Relaxed structures: Fm-3m PtSn2(111) on P-3m1 ThCu2P2(0001)

3 cells of PtSn2(111) on 4 of ThCu2P2(0001), with [11-2] along [11-20]; the film is strained by +1.1% and +1.1% in the plane and −1.2% along its normal. The learned potential PET-MAD placed the film on the substrate, for up to three pairs of terminations. DFT then relaxed up to 6 Å on each side of the interface, with the rest of the substrate held and the rest of the film rigid, and the same atoms of each slab alone.

The interface (32 Cu, 32 P, 12 Pt, 24 Sn and 16 Th atoms), relaxed in r2SCAN+rVV10:
116
Lattice="7.9957 0 0 -3.9978 6.9245 0 0 0 51.84" pbc="T T F"
Cu 1.995 1.153 6.571
Cu 5.993 1.153 6.571
Cu -0.004 4.615 6.571
Cu 3.994 4.615 6.571
P -0.004 2.308 6.791
P 3.994 2.308 6.791
P -2.003 5.77 6.791
P 1.995 5.77 6.791
Th 3.993 0 8.578
Th 7.991 0 8.578
Th 1.994 3.462 8.578
Th 5.992 3.462 8.578
P 1.997 1.154 10.305
P 5.995 1.154 10.305
P -0.002 4.616 10.305
P 3.996 4.616 10.305
Cu 0 2.308 10.945
Cu 3.998 2.308 10.945
Cu -1.999 5.77 10.945
Cu 1.999 5.77 10.945
Cu 1.999 1.154 12.704
Cu 5.997 1.154 12.704
Cu 0 4.616 12.704
Cu 3.998 4.616 12.704
P 0 2.308 13.32
P 3.998 2.308 13.32
P -1.999 5.77 13.32
P 1.999 5.77 13.32
Th 0 0 15.062
Th 3.998 0 15.062
Th -1.999 3.462 15.062
Th 1.999 3.462 15.062
P 1.999 1.154 16.804
P 5.997 1.154 16.804
P 0 4.616 16.804
P 3.998 4.616 16.804
Cu 0 2.308 17.42
Cu 3.998 2.308 17.42
Cu -1.999 5.77 17.42
Cu 1.999 5.77 17.42
Cu 1.999 1.154 19.179
Cu 5.997 1.154 19.179
Cu 0 4.616 19.179
Cu 3.998 4.616 19.179
P 0 2.308 19.795
P 3.998 2.308 19.795
P -1.999 5.77 19.795
P 1.999 5.77 19.795
Th 0 0 21.537
Th 3.998 0 21.537
Th -1.999 3.462 21.537
Th 1.999 3.462 21.537
P 1.999 1.154 23.279
P 5.997 1.154 23.279
P 0 4.616 23.279
P 3.998 4.616 23.279
Cu 0 2.308 23.895
Cu 3.998 2.308 23.895
Cu -1.999 5.77 23.895
Cu 1.999 5.77 23.895
Cu 5.978 1.161 25.648
Cu 1.977 1.165 25.657
Cu -0.013 4.621 25.659
Cu 3.974 4.618 25.656
P -2.015 5.774 26.245
P -0.019 2.32 26.27
P 3.979 2.31 26.273
P 1.986 5.775 26.272
Th 0.003 0.01 28.007
Th 1.987 3.466 28.024
Th 5.971 3.477 28.008
Th -0.018 6.915 28.005
P 2.034 1.154 29.788
P 5.98 1.158 29.782
P -0.047 4.582 29.787
P 3.961 4.672 29.782
Cu -2.01 5.78 30.042
Cu 0.054 2.26 30.367
Cu 3.991 2.411 30.397
Cu 1.898 5.732 30.372
Sn 1.951 3.443 32.218
Sn 5.96 1.121 32.406
Sn -2.04 5.719 32.522
Pt 0.551 1.218 33.379
Pt 4.589 3.321 33.363
Pt 0.745 5.771 33.387
Sn 3.229 1.105 34.189
Sn -0.693 3.503 34.192
Sn 3.357 5.708 34.193
Sn 0.604 1.139 36.065
Sn 4.617 3.398 36.055
Sn 0.649 5.745 36.07
Pt 3.29 1.116 36.993
Pt -0.71 3.462 37.002
Pt 3.318 5.75 37
Sn 5.966 1.139 37.9
Sn 1.969 3.447 37.9
Sn -2.029 5.756 37.9
Sn 3.301 1.139 39.774
Sn -0.697 3.447 39.774
Sn 3.301 5.755 39.774
Pt 5.967 1.14 40.678
Pt 1.97 3.448 40.678
Pt -2.028 5.756 40.678
Sn 0.637 1.139 41.562
Sn 4.635 3.447 41.562
Sn 0.637 5.755 41.562
Sn 5.974 1.134 43.505
Sn 1.976 3.442 43.505
Sn -2.022 5.75 43.505
Pt 0.642 1.134 44.258
Pt 4.64 3.442 44.258
Pt 0.642 5.75 44.258
Sn 3.309 1.131 45.337
Sn -0.689 3.439 45.337
Sn 3.309 5.747 45.337

The strained slab of Fm-3m PtSn2(111) alone (12 Pt and 24 Sn atoms), relaxed in r2SCAN+rVV10:
36
Lattice="7.9957 0 0 -3.9978 6.9245 0 0 0 26.88" pbc="T T F"
Sn 5.95 1.114 6.959
Sn 1.952 3.422 6.959
Sn -2.046 5.73 6.959
Pt 0.641 1.15 8.008
Pt 4.638 3.458 8.008
Pt 0.641 5.766 8.008
Sn 3.311 1.158 8.764
Sn -0.687 3.466 8.764
Sn 3.311 5.774 8.764
Sn 0.62 1.115 10.675
Sn 4.617 3.423 10.675
Sn 0.62 5.731 10.675
Pt 3.293 1.129 11.567
Pt -0.705 3.437 11.567
Pt 3.293 5.745 11.567
Sn 5.963 1.136 12.5
Sn 1.965 3.445 12.5
Sn -2.033 5.753 12.5
Sn 3.297 1.136 14.374
Sn -0.701 3.444 14.374
Sn 3.297 5.752 14.374
Pt 5.963 1.137 15.278
Pt 1.966 3.445 15.278
Pt -2.032 5.753 15.278
Sn 0.633 1.136 16.162
Sn 4.631 3.444 16.162
Sn 0.633 5.752 16.162
Sn 5.97 1.131 18.105
Sn 1.972 3.439 18.105
Sn -2.026 5.748 18.105
Pt 0.638 1.131 18.858
Pt 4.636 3.439 18.858
Pt 0.638 5.747 18.858
Sn 3.305 1.128 19.937
Sn -0.693 3.436 19.937
Sn 3.305 5.744 19.937
